Relaxed structures from a DFT study of these cases:
- (tert-butyl)phosphine adsorbed on Si(110), with one H on each top Si atom
- the reaction PH2(tBu) → PH(tBu)* + H* (opening one of the surface's Si-Si bonds; PH2(tBu) = (tert-butyl)phosphine) on Si(110), with one H on each top Si atom
- the reaction Si-H* + PH2(tBu) → Si-PH(tBu)* + H2 (PH2(tBu) = (tert-butyl)phosphine) on Si(110), with one H on each top Si atom
- the reaction Si-H* + PH2(tBu) → Si-PH2* + isobutane (PH2(tBu) = (tert-butyl)phosphine) on Si(110), with one H on each top Si atom

They can include metastable forms and reference structures, such as a clean host or a free molecule. Learned potentials proposed many of the starting structures, and made any amorphous part.

A slab (C4H35PSi60), relaxed in r2SCAN+rVV10 with the first 24 atoms held:
100
Lattice="11.531 0 0 0 10.8715 0 0 0 30" pbc="T T F"
H 0 0.874 6
H 3.844 0.874 6
H 7.687 0.874 6
H 1.922 3.203 6
H 5.766 3.203 6
H 9.609 3.203 6
H 0 6.31 6
H 3.844 6.31 6
H 7.687 6.31 6
H 1.922 8.639 6
H 5.766 8.639 6
H 9.609 8.639 6
Si 0 0 7.214
Si 3.844 0 7.214
Si 7.687 0 7.214
Si 1.922 4.077 7.214
Si 5.766 4.077 7.214
Si 9.609 4.077 7.214
Si 0 5.436 7.214
Si 3.844 5.436 7.214
Si 7.687 5.436 7.214
Si 1.922 9.513 7.214
Si 5.766 9.513 7.214
Si 9.609 9.513 7.214
Si 0 1.36 9.129
Si 3.844 1.36 9.127
Si 7.687 1.36 9.125
Si 1.922 2.719 9.129
Si 5.766 2.719 9.129
Si 9.609 2.719 9.13
Si 0 6.795 9.128
Si 3.844 6.794 9.13
Si 7.687 6.795 9.13
Si 1.922 8.153 9.129
Si 5.765 8.153 9.129
Si 9.609 8.153 9.127
Si 0 0 11.048
Si 3.844 -0.001 11.044
Si 1.922 4.08 11.048
Si 11.53 5.436 11.048
Si 1.922 9.512 11.048
Si 5.766 9.513 11.049
Si 9.609 9.512 11.043
Si 7.688 10.87 11.039
Si 5.767 4.077 11.05
Si 9.607 4.078 11.05
Si 3.846 5.438 11.051
Si 7.686 5.439 11.052
Si 7.689 1.345 12.962
Si 3.843 1.361 12.961
Si 11.53 1.359 12.969
Si 1.921 2.718 12.966
Si 5.77 2.712 12.967
Si 9.605 2.714 12.968
Si 3.848 6.799 12.972
Si 7.686 6.801 12.972
Si 11.528 6.795 12.967
Si 1.921 8.151 12.968
Si 5.766 8.166 12.979
Si 9.609 8.159 12.965
Si 1.921 4.085 14.877
Si 5.769 4.081 14.878
Si 9.606 4.083 14.879
Si 3.846 5.424 14.879
Si 7.687 5.43 14.882
Si 11.529 5.426 14.877
Si 1.92 9.521 14.876
Si 5.764 9.535 14.896
Si 9.613 9.513 14.884
Si 3.835 10.87 14.872
Si 7.698 10.863 14.885
Si 11.529 10.862 14.88
H 7.713 0.926 16.047
H 0.001 0.864 16.094
H 3.806 0.888 16.073
H 1.921 3.212 16.091
H 5.77 3.208 16.095
H 9.606 3.211 16.095
H 3.848 6.293 16.096
H 7.685 6.302 16.098
H 11.529 6.298 16.092
H 9.634 8.615 16.076
H 1.926 8.651 16.092
H 5.744 8.65 16.101
H 5.836 0.818 17.529
H 8.075 1.739 18.247
C 5.595 0.6 18.571
P 7.728 9.738 18.605
H 4.912 10.617 18.591
H 5.061 1.465 18.977
H 6.846 8.725 19.072
C 7.805 1.532 19.285
C 6.859 0.333 19.391
H 8.674 9.507 19.641
H 7.317 2.424 19.689
H 8.724 1.367 19.852
C 6.493 0.081 20.851
H 5.813 10.104 20.95
H 5.994 0.963 21.269
H 7.379 10.75 21.454

A slab (C4H35PSi60), relaxed in r2SCAN+rVV10 with the first 24 atoms held:
100
Lattice="11.531 0 0 0 10.8715 0 0 0 30" pbc="T T F"
H 0 0.874 6
H 3.844 0.874 6
H 7.687 0.874 6
H 1.922 3.203 6
H 5.766 3.203 6
H 9.609 3.203 6
H 0 6.31 6
H 3.844 6.31 6
H 7.687 6.31 6
H 1.922 8.639 6
H 5.766 8.639 6
H 9.609 8.639 6
Si 0 0 7.214
Si 3.844 0 7.214
Si 7.687 0 7.214
Si 1.922 4.077 7.214
Si 5.766 4.077 7.214
Si 9.609 4.077 7.214
Si 0 5.436 7.214
Si 3.844 5.436 7.214
Si 7.687 5.436 7.214
Si 1.922 9.513 7.214
Si 5.766 9.513 7.214
Si 9.609 9.513 7.214
Si 0 1.358 9.129
Si 3.844 1.358 9.129
Si 7.687 1.358 9.13
Si 1.922 2.716 9.123
Si 5.765 2.718 9.128
Si 9.609 2.718 9.13
Si 0 6.796 9.128
Si 3.844 6.796 9.13
Si 7.687 6.795 9.129
Si 1.922 8.154 9.13
Si 5.766 8.154 9.129
Si 9.609 8.154 9.128
Si 1.921 4.08 11.035
Si 5.765 4.079 11.046
Si 9.609 4.079 11.049
Si 0 5.438 11.047
Si 7.687 5.437 11.048
Si 9.609 9.511 11.048
Si 0 10.869 11.047
Si 3.844 10.87 11.048
Si 7.688 10.87 11.049
Si 3.843 5.438 11.05
Si 1.923 9.51 11.053
Si 5.765 9.51 11.051
Si 1.921 2.723 12.947
Si 0.001 1.362 12.962
Si 3.842 1.363 12.963
Si 7.689 1.361 12.967
Si 5.767 2.719 12.964
Si 9.61 2.722 12.97
Si 0.001 6.789 12.974
Si 3.842 6.788 12.98
Si 7.688 6.795 12.97
Si 1.921 8.153 12.977
Si 5.763 8.151 12.972
Si 9.611 8.152 12.968
Si 3.843 0 14.878
Si 1.916 4.074 14.863
Si 5.772 4.08 14.877
Si 9.612 4.084 14.885
Si 0.003 5.426 14.89
Si 3.841 5.412 14.891
Si 7.69 5.427 14.88
Si 1.921 9.529 14.885
Si 5.763 9.525 14.879
Si 9.61 9.523 14.876
Si 7.687 10.865 14.878
Si 11.529 10.87 14.874
H 1.909 3.149 16.032
H 3.848 0.876 16.091
H 7.689 0.866 16.093
H 11.516 0.876 16.085
H 5.791 3.195 16.082
H 9.606 3.207 16.096
H 0.009 6.308 16.094
H 3.836 6.281 16.108
H 7.684 6.301 16.093
H 1.92 8.662 16.104
H 5.761 8.656 16.096
H 9.614 8.653 16.092
H 3.719 3.213 17.553
H 1.718 1.656 17.715
C 3.862 3.109 18.631
C 1.885 1.583 18.792
H 4.544 2.269 18.796
P 1.398 4.294 18.946
H 2.537 0.723 18.971
H 4.35 4.015 18.999
H 0.923 1.382 19.271
C 2.535 2.852 19.349
H 2.031 5.259 19.776
H 0.395 4.009 19.913
C 2.774 2.698 20.848
H 3.441 1.849 21.036
H 3.24 3.591 21.27
H 1.84 2.518 21.384

A slab (C4H35PSi60), relaxed in r2SCAN+rVV10 with the first 24 atoms held:
100
Lattice="11.531 0 0 0 10.8715 0 0 0 30" pbc="T T F"
H 0 0.874 6
H 3.844 0.874 6
H 7.687 0.874 6
H 1.922 3.203 6
H 5.766 3.203 6
H 9.609 3.203 6
H 0 6.31 6
H 3.844 6.31 6
H 7.687 6.31 6
H 1.922 8.639 6
H 5.766 8.639 6
H 9.609 8.639 6
Si 0 0 7.214
Si 3.844 0 7.214
Si 7.687 0 7.214
Si 1.922 4.077 7.214
Si 5.766 4.077 7.214
Si 9.609 4.077 7.214
Si 0 5.436 7.214
Si 3.844 5.436 7.214
Si 7.687 5.436 7.214
Si 1.922 9.513 7.214
Si 5.766 9.513 7.214
Si 9.609 9.513 7.214
Si 0 1.359 9.129
Si 3.844 1.359 9.13
Si 7.687 1.359 9.128
Si 1.921 2.717 9.129
Si 5.766 2.716 9.127
Si 9.609 2.717 9.129
Si 0 6.796 9.128
Si 3.844 6.797 9.124
Si 7.688 6.796 9.129
Si 1.922 8.155 9.129
Si 5.765 8.155 9.129
Si 9.609 8.155 9.129
Si 7.686 0.001 11.048
Si 1.922 4.076 11.049
Si 5.765 4.076 11.043
Si 9.609 4.076 11.048
Si 0 5.435 11.045
Si 3.844 5.434 11.036
Si 7.687 5.435 11.048
Si 1.923 9.513 11.05
Si 5.764 9.514 11.049
Si 9.61 9.516 11.049
Si 0.002 0.002 11.051
Si 3.843 0.003 11.052
Si 0.004 1.363 12.972
Si 3.843 1.364 12.974
Si 7.685 1.36 12.968
Si 1.923 2.729 12.979
Si 5.765 2.725 12.967
Si 9.609 2.716 12.969
Si -0.001 6.795 12.962
Si 3.845 6.782 12.956
Si 7.686 6.794 12.968
Si 1.926 8.148 12.966
Si 5.762 8.149 12.965
Si 9.608 8.153 12.965
Si 1.921 4.099 14.896
Si 5.768 4.081 14.886
Si 9.608 4.086 14.877
Si 3.852 5.431 14.879
Si 7.686 5.428 14.88
Si 11.524 5.434 14.874
Si 1.924 9.515 14.877
Si 5.764 9.517 14.877
Si 9.609 9.519 14.875
Si 0.002 10.859 14.877
Si 3.844 10.862 14.883
Si 7.686 10.861 14.876
H 3.864 6.37 16.037
H 0.002 0.855 16.094
H 3.842 0.858 16.102
H 7.685 0.859 16.093
H 1.908 3.217 16.103
H 5.782 3.187 16.081
H 9.613 3.215 16.093
H 7.69 6.303 16.093
H 11.498 6.322 16.076
H 1.924 8.643 16.094
H 5.767 8.644 16.092
H 9.609 8.647 16.09
H 2.01 6.361 17.546
H 4.313 7.273 18.1
P 3.912 4.434 18.633
C 1.823 6.221 18.612
H 1.117 5.394 18.728
H 1.341 7.129 18.988
H 3.017 3.477 19.183
C 4.089 7.131 19.159
C 3.122 5.965 19.38
H 3.644 8.057 19.535
H 4.89 4.219 19.643
H 5.032 6.974 19.689
C 2.828 5.802 20.869
H 2.141 4.973 21.048
H 2.368 6.715 21.263
H 3.742 5.613 21.436

A slab (C4H35PSi60), relaxed in r2SCAN+rVV10 with the first 24 atoms held:
100
Lattice="11.531 0 0 0 10.8715 0 0 0 30" pbc="T T F"
H 0 0.874 6
H 3.844 0.874 6
H 7.687 0.874 6
H 1.922 3.203 6
H 5.766 3.203 6
H 9.609 3.203 6
H 0 6.31 6
H 3.844 6.31 6
H 7.687 6.31 6
H 1.922 8.639 6
H 5.766 8.639 6
H 9.609 8.639 6
Si 0 0 7.214
Si 3.844 0 7.214
Si 7.687 0 7.214
Si 1.922 4.077 7.214
Si 5.766 4.077 7.214
Si 9.609 4.077 7.214
Si 0 5.436 7.214
Si 3.844 5.436 7.214
Si 7.687 5.436 7.214
Si 1.922 9.513 7.214
Si 5.766 9.513 7.214
Si 9.609 9.513 7.214
Si 0.001 1.359 9.129
Si 3.843 1.36 9.128
Si 7.687 1.359 9.13
Si 1.922 2.718 9.129
Si 5.765 2.717 9.129
Si 9.609 2.717 9.13
Si 0 6.795 9.129
Si 3.844 6.795 9.13
Si 7.687 6.797 9.124
Si 1.922 8.154 9.13
Si 5.765 8.155 9.128
Si 9.609 8.155 9.128
Si 0 0.003 11.05
Si 3.843 0.003 11.048
Si 1.922 4.077 11.048
Si 5.766 4.074 11.049
Si -0.001 5.434 11.047
Si 3.844 5.434 11.049
Si 7.687 5.433 11.036
Si 1.922 9.515 11.049
Si 5.765 9.516 11.046
Si 9.609 9.516 11.047
Si 7.687 0.003 11.053
Si 9.608 4.075 11.051
Si 7.687 6.793 12.947
Si 3.845 1.363 12.968
Si 7.686 1.357 12.979
Si 11.529 1.363 12.97
Si 1.922 2.72 12.97
Si 5.767 2.724 12.977
Si 9.606 2.722 12.978
Si 0.001 6.795 12.965
Si 3.844 6.792 12.97
Si 1.923 8.153 12.967
Si 5.765 8.152 12.96
Si 9.609 8.152 12.961
Si 1.923 4.088 14.88
Si 5.768 4.09 14.892
Si 9.605 4.099 14.887
Si 0.003 5.433 14.879
Si 3.846 5.431 14.887
Si 7.682 5.44 14.861
Si 1.922 9.521 14.877
Si 5.76 9.514 14.873
Si 9.612 9.512 14.875
Si 3.844 10.863 14.875
Si 7.687 10.852 14.889
Si 11.53 10.862 14.877
H 7.678 6.358 16.036
H 7.687 0.849 16.106
H 3.849 0.861 16.092
H 11.526 0.859 16.094
H 1.918 3.213 16.093
H 5.778 3.211 16.099
H 9.598 3.231 16.105
H 0.014 6.315 16.087
H 3.839 6.309 16.096
H 1.922 8.65 16.093
H 5.739 8.631 16.08
H 9.629 8.63 16.083
H 9.378 6.267 17.629
H 7.556 8.059 17.584
C 9.496 6.452 18.699
C 7.707 8.205 18.655
H 10.265 7.222 18.82
H 8.455 8.994 18.783
P 6.894 5.595 18.999
H 6.767 8.561 19.084
H 9.863 5.534 19.165
C 8.185 6.92 19.336
H 7.371 4.638 19.937
H 5.899 6.084 19.89
C 8.391 7.17 20.828
H 9.148 7.948 20.975
H 8.733 6.268 21.339
H 7.469 7.504 21.306

A slab (C4H35PSi60), relaxed in r2SCAN+rVV10 with the first 24 atoms held:
100
Lattice="11.531 0 0 0 10.8715 0 0 0 30" pbc="T T F"
H 0 0.874 6
H 3.844 0.874 6
H 7.687 0.874 6
H 1.922 3.203 6
H 5.766 3.203 6
H 9.609 3.203 6
H 0 6.31 6
H 3.844 6.31 6
H 7.687 6.31 6
H 1.922 8.639 6
H 5.766 8.639 6
H 9.609 8.639 6
Si 0 0 7.214
Si 3.844 0 7.214
Si 7.687 0 7.214
Si 1.922 4.077 7.214
Si 5.766 4.077 7.214
Si 9.609 4.077 7.214
Si 0 5.436 7.214
Si 3.844 5.436 7.214
Si 7.687 5.436 7.214
Si 1.922 9.513 7.214
Si 5.766 9.513 7.214
Si 9.609 9.513 7.214
Si 0 1.358 9.129
Si 3.844 1.358 9.129
Si 7.687 1.359 9.129
Si 1.922 2.717 9.129
Si 5.765 2.717 9.126
Si 9.609 2.717 9.128
Si 0 6.796 9.129
Si 3.843 6.796 9.128
Si 7.687 6.796 9.127
Si 1.922 8.155 9.129
Si 5.765 8.154 9.129
Si 9.609 8.155 9.129
Si 1.922 4.077 11.048
Si 5.765 4.078 11.041
Si 9.609 4.077 11.046
Si 0 5.436 11.048
Si 3.844 5.436 11.045
Si 7.687 5.435 11.042
Si 1.923 9.514 11.049
Si 0 10.87 11.049
Si 3.845 0.001 11.051
Si 7.686 0.002 11.051
Si 5.766 9.512 11.051
Si 9.607 9.513 11.05
Si 0 1.359 12.967
Si 3.848 1.364 12.969
Si 7.682 1.365 12.969
Si 1.922 2.718 12.969
Si 5.765 2.733 12.967
Si 9.609 2.717 12.965
Si 0 6.797 12.968
Si 3.844 6.79 12.968
Si 7.686 6.784 12.966
Si 5.767 8.149 12.97
Si 1.924 8.153 12.968
Si 9.605 8.15 12.969
Si 1.922 4.086 14.879
Si 5.759 4.089 14.891
Si 9.613 4.085 14.874
Si 0.001 5.429 14.877
Si 3.84 5.434 14.887
Si 7.688 5.425 14.886
Si 1.923 9.523 14.877
Si 5.767 9.517 14.881
Si 9.607 9.521 14.878
Si -0.001 10.862 14.877
Si 3.847 10.864 14.878
Si 7.685 10.866 14.878
H 3.847 0.862 16.095
H 7.687 0.865 16.095
H 11.529 0.863 16.092
H 1.918 3.213 16.093
H 5.742 3.158 16.057
H 9.633 3.204 16.082
H 3.819 6.324 16.086
H 7.713 6.33 16.073
H 11.528 6.301 16.093
H 5.768 8.644 16.096
H 1.923 8.651 16.092
H 9.605 8.651 16.095
H 7.715 3.115 17.586
H 8.711 5.361 18.201
P 5.82 5.136 18.535
C 7.484 2.942 18.639
H 6.612 2.285 18.69
H 4.775 4.289 18.997
H 8.332 2.412 19.084
C 8.478 5.156 19.249
C 7.246 4.257 19.385
H 5.583 6.115 19.539
H 9.346 4.663 19.697
H 8.334 6.112 19.758
C 6.962 3.976 20.858
H 6.089 3.332 20.978
H 7.819 3.472 21.316
H 6.779 4.9 21.411

A slab (C4H35PSi60), relaxed in r2SCAN+rVV10 with the first 24 atoms held:
100
Lattice="11.531 0 0 0 10.8715 0 0 0 30" pbc="T T F"
H 0 0.874 6
H 3.844 0.874 6
H 7.687 0.874 6
H 1.922 3.203 6
H 5.766 3.203 6
H 9.609 3.203 6
H 0 6.31 6
H 3.844 6.31 6
H 7.687 6.31 6
H 1.922 8.639 6
H 5.766 8.639 6
H 9.609 8.639 6
Si 0 0 7.214
Si 3.844 0 7.214
Si 7.687 0 7.214
Si 1.922 4.077 7.214
Si 5.766 4.077 7.214
Si 9.609 4.077 7.214
Si 0 5.436 7.214
Si 3.844 5.436 7.214
Si 7.687 5.436 7.214
Si 1.922 9.513 7.214
Si 5.766 9.513 7.214
Si 9.609 9.513 7.214
Si -0.001 1.36 9.129
Si 3.844 1.36 9.129
Si 7.687 1.359 9.129
Si 1.922 2.718 9.13
Si 5.766 2.718 9.128
Si 9.609 2.718 9.128
Si -0.001 6.794 9.128
Si 3.844 6.794 9.128
Si 7.688 6.795 9.13
Si 1.922 8.152 9.123
Si 5.766 8.154 9.13
Si 9.609 8.154 9.13
Si 3.843 0.003 11.049
Si 7.688 0.002 11.049
Si 5.766 4.075 11.049
Si 9.609 4.073 11.05
Si 3.844 5.432 11.045
Si 7.688 5.434 11.05
Si 11.53 5.433 11.046
Si 1.921 9.517 11.034
Si 5.765 9.516 11.048
Si 9.61 9.515 11.048
Si 0 0.004 11.051
Si 1.921 4.074 11.053
Si 1.922 8.155 12.943
Si 0.002 1.35 12.982
Si 3.841 1.359 12.974
Si 7.688 1.357 12.972
Si 1.918 2.721 12.98
Si 5.765 2.715 12.97
Si 9.612 2.714 12.971
Si -0.001 6.798 12.959
Si 3.844 6.798 12.957
Si 7.689 6.797 12.967
Si 5.766 8.155 12.966
Si 9.609 8.159 12.968
Si 1.92 4.101 14.889
Si 5.764 4.088 14.876
Si 9.61 4.088 14.877
Si 3.848 5.438 14.871
Si 7.687 5.429 14.878
Si 11.525 5.44 14.875
Si 1.923 9.507 14.857
Si 5.766 9.518 14.88
Si 9.609 9.513 14.889
Si 0.003 10.85 14.898
Si 3.84 10.854 14.88
Si 7.689 10.859 14.882
H 1.936 8.587 16.031
H 3.831 0.85 16.099
H 0.017 0.859 16.104
H 7.685 0.863 16.094
H 1.922 3.234 16.107
H 5.755 3.223 16.096
H 9.615 3.22 16.095
H 3.87 6.322 16.077
H 7.684 6.3 16.094
H 11.506 6.325 16.08
H 5.764 8.641 16.093
H 9.595 8.628 16.093
H 1.947 6.822 17.562
H 3.291 8.971 17.871
C 1.944 6.7 18.647
P 0.505 9.048 18.777
H 1.054 6.129 18.922
H 2.823 6.107 18.919
C 3.249 8.817 18.952
H 4.138 8.25 19.244
C 1.988 8.052 19.364
H 3.3 9.795 19.437
H 11.038 8.314 19.475
H 0.564 10.063 19.771
C 1.981 7.838 20.875
H 1.09 7.296 21.196
H 2.858 7.254 21.175
H 2.011 8.789 21.411

A slab (C4H33PSi60), relaxed in r2SCAN+rVV10 with the first 24 atoms held:
98
Lattice="11.531 0 0 0 10.8715 0 0 0 30" pbc="T T F"
H 0 0.874 6
H 3.844 0.874 6
H 7.687 0.874 6
H 1.922 3.203 6
H 5.766 3.203 6
H 9.609 3.203 6
H 0 6.31 6
H 3.844 6.31 6
H 7.687 6.31 6
H 1.922 8.639 6
H 5.766 8.639 6
H 9.609 8.639 6
Si 0 0 7.214
Si 3.844 0 7.214
Si 7.687 0 7.214
Si 1.922 4.077 7.214
Si 5.766 4.077 7.214
Si 9.609 4.077 7.214
Si 0 5.436 7.214
Si 3.844 5.436 7.214
Si 7.687 5.436 7.214
Si 1.922 9.513 7.214
Si 5.766 9.513 7.214
Si 9.609 9.513 7.214
Si 3.844 1.361 9.128
Si 7.69 1.357 9.127
Si 11.528 1.358 9.126
Si 1.919 2.719 9.128
Si 5.769 2.719 9.129
Si 9.609 2.72 9.129
Si 3.844 6.798 9.125
Si 7.69 6.796 9.129
Si 11.528 6.795 9.129
Si 1.919 8.151 9.126
Si 5.768 8.151 9.123
Si 9.61 8.157 9.144
Si 1.921 4.091 11.039
Si 5.768 4.087 11.043
Si 9.607 4.085 11.046
Si 3.845 5.443 11.043
Si 1.917 9.504 11.046
Si 5.768 9.505 11.041
Si 3.842 10.856 11.034
Si 7.691 10.861 11.04
Si 11.528 10.866 11.04
Si 7.692 5.45 11.057
Si 11.525 5.448 11.055
Si 9.611 9.5 11.087
Si 3.842 1.346 12.942
Si 0.005 1.377 12.933
Si 7.687 1.356 12.944
Si 1.934 2.714 12.938
Si 5.759 2.702 12.94
Si 9.605 2.72 12.958
Si 3.842 6.793 12.968
Si 7.692 6.801 12.992
Si 11.529 6.792 12.992
Si 1.919 8.152 12.974
Si 5.765 8.152 12.965
Si 9.615 8.171 13.055
Si 0.01 0.039 14.846
Si 7.669 0.013 14.868
Si 5.745 4.045 14.856
Si 1.933 4.05 14.859
Si 9.605 4.07 14.882
Si 0.015 5.386 14.877
Si 3.841 5.41 14.867
Si 7.659 5.385 14.87
Si 1.912 9.534 14.873
Si 5.755 9.527 14.865
Si 3.835 10.87 14.863
Si 9.618 9.572 14.983
H 0.07 0.945 16.034
H 7.612 0.941 16.04
H 3.844 0.879 16.072
H 1.946 3.172 16.069
H 5.742 3.175 16.072
H 9.6 3.183 16.088
H 0.053 6.241 16.1
H 7.587 6.226 16.103
H 3.848 6.269 16.091
H 5.745 8.644 16.071
H 1.918 8.672 16.093
H 9.072 7.42 16.784
P 10.07 8.42 16.897
H 7.419 9.958 17.509
H 9.552 0.504 17.577
H 7.377 8.391 18.322
C 7.804 9.395 18.359
C 9.328 9.354 18.368
C 9.903 10.768 18.414
H 10.995 10.76 18.394
H 9.587 0.389 19.339
H 7.442 9.884 19.271
H 9.443 7.536 19.574
C 9.804 8.567 19.596
H 10.893 8.544 19.659
H 9.415 9.04 20.503

A slab (C4H33PSi60), relaxed in r2SCAN+rVV10 with the first 24 atoms held:
98
Lattice="11.531 0 0 0 10.8715 0 0 0 30" pbc="T T F"
H 0 0.874 6
H 3.844 0.874 6
H 7.687 0.874 6
H 1.922 3.203 6
H 5.766 3.203 6
H 9.609 3.203 6
H 0 6.31 6
H 3.844 6.31 6
H 7.687 6.31 6
H 1.922 8.639 6
H 5.766 8.639 6
H 9.609 8.639 6
Si 0 0 7.214
Si 3.844 0 7.214
Si 7.687 0 7.214
Si 1.922 4.077 7.214
Si 5.766 4.077 7.214
Si 9.609 4.077 7.214
Si 0 5.436 7.214
Si 3.844 5.436 7.214
Si 7.687 5.436 7.214
Si 1.922 9.513 7.214
Si 5.766 9.513 7.214
Si 9.609 9.513 7.214
Si 3.844 1.361 9.128
Si 7.69 1.359 9.126
Si 11.529 1.358 9.127
Si 1.919 2.719 9.129
Si 5.768 2.719 9.128
Si 9.61 2.721 9.131
Si 3.843 6.798 9.125
Si 7.69 6.795 9.13
Si 11.528 6.795 9.131
Si 1.919 8.151 9.124
Si 5.768 8.15 9.126
Si 9.609 8.156 9.14
Si 1.918 4.085 11.044
Si 5.766 4.09 11.039
Si 3.842 5.441 11.043
Si 1.919 9.506 11.042
Si 5.771 9.506 11.045
Si 3.845 10.856 11.034
Si 7.692 10.867 11.039
Si 11.526 10.863 11.04
Si 9.611 4.084 11.05
Si 7.693 5.447 11.058
Si 11.526 5.449 11.06
Si 9.608 9.501 11.077
Si 3.844 1.344 12.943
Si 7.683 1.375 12.935
Si 11.528 1.357 12.946
Si 1.927 2.7 12.943
Si 5.754 2.711 12.936
Si 9.611 2.726 12.969
Si 3.846 6.792 12.967
Si 7.696 6.799 12.992
Si 11.526 6.798 12.997
Si 1.922 8.149 12.963
Si 5.769 8.151 12.97
Si 9.611 8.178 13.043
Si 0.017 0.01 14.867
Si 7.675 0.04 14.854
Si 1.937 4.047 14.855
Si 5.756 4.051 14.853
Si 9.617 4.081 14.895
Si 0.031 5.397 14.888
Si 3.845 5.406 14.865
Si 7.671 5.392 14.877
Si 1.931 9.521 14.865
Si 5.774 9.536 14.867
Si 3.848 10.869 14.866
Si 9.599 9.575 14.971
H 0.075 0.931 16.044
H 7.611 0.949 16.037
H 3.843 0.876 16.076
H 1.949 3.174 16.069
H 5.747 3.175 16.066
H 9.612 3.19 16.096
H 0.108 6.237 16.117
H 7.596 6.229 16.107
H 3.843 6.266 16.089
H 1.937 8.641 16.073
H 5.775 8.672 16.089
P 9.533 8.26 16.842
H 8.119 8.362 16.955
H 9.707 0.458 17.487
H 0.378 10.007 17.648
H 8.244 10.683 18.24
C 9.95 9.338 18.343
C 9.332 10.731 18.319
H 0.403 8.44 18.466
C 11.471 9.43 18.464
H 9.58 0.389 19.246
H 0.202 9.932 19.4
H 8.308 8.469 19.491
C 9.396 8.553 19.538
H 9.815 7.546 19.588
H 9.655 9.074 20.465

A slab (H25PSi60), relaxed in r2SCAN+rVV10 with the first 24 atoms held:
86
Lattice="11.531 0 0 0 10.8715 0 0 0 30" pbc="T T F"
H 0 0.874 6
H 3.844 0.874 6
H 7.687 0.874 6
H 1.922 3.203 6
H 5.766 3.203 6
H 9.609 3.203 6
H 0 6.309 6
H 3.844 6.309 6
H 7.687 6.309 6
H 1.922 8.639 6
H 5.766 8.639 6
H 9.609 8.639 6
Si 0 0 7.214
Si 3.844 0 7.214
Si 7.687 0 7.214
Si 1.922 4.077 7.214
Si 5.766 4.077 7.214
Si 9.609 4.077 7.214
Si 0 5.436 7.214
Si 3.844 5.436 7.214
Si 7.687 5.436 7.214
Si 1.922 9.513 7.214
Si 5.766 9.513 7.214
Si 9.609 9.513 7.214
Si 0.002 1.357 9.128
Si 3.841 1.357 9.128
Si 7.687 1.359 9.128
Si 1.922 2.719 9.128
Si 5.764 2.717 9.128
Si 9.61 2.717 9.128
Si 0.002 6.796 9.129
Si 3.842 6.796 9.129
Si 7.687 6.799 9.125
Si 1.922 8.156 9.138
Si 5.764 8.152 9.126
Si 9.611 8.152 9.126
Si 1.921 4.085 11.044
Si 5.766 4.086 11.04
Si 9.606 4.087 11.04
Si 7.686 5.445 11.044
Si 5.763 9.506 11.047
Si 9.612 9.506 11.047
Si 0.003 10.865 11.043
Si 3.841 10.864 11.043
Si 7.688 10.858 11.039
Si 0 5.443 11.052
Si 3.841 5.444 11.052
Si 1.921 9.501 11.077
Si 3.849 1.37 12.943
Si 11.525 1.375 12.941
Si 5.776 2.71 12.943
Si 9.597 2.714 12.944
Si 7.687 1.344 12.952
Si 1.923 2.722 12.956
Si 3.843 6.793 12.986
Si 7.686 6.795 12.971
Si 11.529 6.79 12.987
Si 1.919 8.153 13.027
Si 5.763 8.155 12.975
Si 9.61 8.153 12.974
Si 3.847 0.029 14.861
Si 11.522 0.035 14.857
Si 1.924 4.068 14.881
Si 5.781 4.052 14.862
Si 9.596 4.055 14.865
Si 3.863 5.386 14.871
Si 7.688 5.414 14.872
Si 11.517 5.389 14.875
Si 5.755 9.534 14.878
Si 9.617 9.535 14.875
Si 1.917 9.575 14.923
Si 7.686 10.865 14.876
H 3.859 0.906 16.071
H 7.687 0.878 16.081
H 11.508 0.909 16.07
H 1.924 3.183 16.085
H 5.786 3.174 16.072
H 9.588 3.175 16.073
H 3.916 6.226 16.104
H 11.478 6.231 16.106
H 7.685 6.277 16.093
H 5.74 8.664 16.095
H 9.63 8.666 16.093
H 2.768 7.707 16.872
H 0.719 8 16.909
P 1.883 8.8 17.055

A slab (H25PSi60), relaxed in r2SCAN+rVV10 with the first 24 atoms held:
86
Lattice="11.531 0 0 0 10.8715 0 0 0 30" pbc="T T F"
H 0 0.874 6
H 3.844 0.874 6
H 7.687 0.874 6
H 1.922 3.203 6
H 5.766 3.203 6
H 9.609 3.203 6
H 0 6.31 6
H 3.844 6.31 6
H 7.687 6.31 6
H 1.922 8.639 6
H 5.766 8.639 6
H 9.609 8.639 6
Si 0 0 7.214
Si 3.844 0 7.214
Si 7.687 0 7.214
Si 1.922 4.077 7.214
Si 5.766 4.077 7.214
Si 9.609 4.077 7.214
Si 0 5.436 7.214
Si 3.844 5.436 7.214
Si 7.687 5.436 7.214
Si 1.922 9.513 7.214
Si 5.766 9.513 7.214
Si 9.609 9.513 7.214
Si 0.002 1.358 9.128
Si 3.842 1.358 9.128
Si 7.687 1.359 9.128
Si 1.922 2.718 9.129
Si 5.764 2.717 9.128
Si 9.61 2.717 9.128
Si 0.001 6.796 9.128
Si 3.843 6.796 9.129
Si 7.686 6.799 9.126
Si 1.922 8.156 9.136
Si 5.764 8.154 9.127
Si 9.611 8.152 9.127
Si 1.923 4.082 11.045
Si 5.765 4.082 11.043
Si 9.606 4.085 11.04
Si 0.001 5.44 11.048
Si 7.685 5.442 11.044
Si 5.764 9.509 11.048
Si 9.612 9.509 11.046
Si 0.002 10.869 11.046
Si 3.842 10.867 11.046
Si 7.689 10.863 11.042
Si 3.843 5.442 11.05
Si 1.921 9.506 11.069
Si 11.524 1.377 12.947
Si 3.844 1.365 12.953
Si 7.689 1.35 12.956
Si 1.922 2.724 12.962
Si 5.773 2.71 12.951
Si 9.599 2.722 12.951
Si 0 6.791 12.975
Si 3.846 6.789 12.982
Si 7.688 6.794 12.969
Si 1.923 8.149 13.007
Si 5.765 8.152 12.971
Si 9.611 8.153 12.969
Si 3.843 0.004 14.862
Si 11.525 0.022 14.856
Si 1.929 4.079 14.882
Si 5.78 4.059 14.865
Si 9.605 4.071 14.87
Si 3.865 5.402 14.88
Si 7.689 5.418 14.874
Si 11.527 5.407 14.874
Si 5.761 9.525 14.878
Si 9.614 9.531 14.872
Si 1.909 9.552 14.905
Si 7.686 10.865 14.875
H 3.84 0.873 16.08
H 7.688 0.873 16.084
H 11.527 0.886 16.077
H 1.922 3.196 16.088
H 5.786 3.182 16.076
H 9.602 3.191 16.078
H 3.902 6.257 16.101
H 7.682 6.287 16.092
H 11.502 6.271 16.092
H 5.755 8.655 16.094
H 9.621 8.661 16.089
P 1.978 8.46 16.911
H 0.566 8.423 17.075
H 2.102 9.693 17.612
